Relaxed structures from a DFT study of gaseous TeMeBr; name: bromo(methyl)tellurium

They can include metastable forms and fragments. An ion may have rearranged or come apart. Learned potentials proposed many of the starting structures.

The neutral form of TeMeBr (1 Br, 1 C, 3 H and 1 Te atoms, singlet), relaxed in ωB97X-D3(BJ):
6
pbc="F F F"
Te -0.229 -0.311 1.557
C -0.411 0.323 -0.457
H -1.38 0.817 -0.544
H -0.374 -0.542 -1.114
H 0.386 1.026 -0.689
Br 2.009 -1.314 1.247

The cation of TeMeBr (1 Br, 1 C, 3 H and 1 Te atoms, charge +1, doublet), relaxed in ωB97X-D3(BJ):
6
pbc="F F F"
Te -0.283 -0.259 1.517
C -0.381 0.322 -0.498
H -1.332 0.835 -0.642
H -0.321 -0.578 -1.112
H 0.46 0.987 -0.696
Br 1.857 -1.306 1.431

The anion of TeMeBr (1 Br, 1 C, 3 H and 1 Te atoms, charge -1, doublet), relaxed in ωB97X-D3(BJ):
6
pbc="F F F"
Te -0.351 0.162 1.709
C -0.435 0.312 -0.421
H -1.294 0.924 -0.702
H -0.529 -0.688 -0.84
H 0.487 0.767 -0.779
Br 2.121 -1.476 1.033
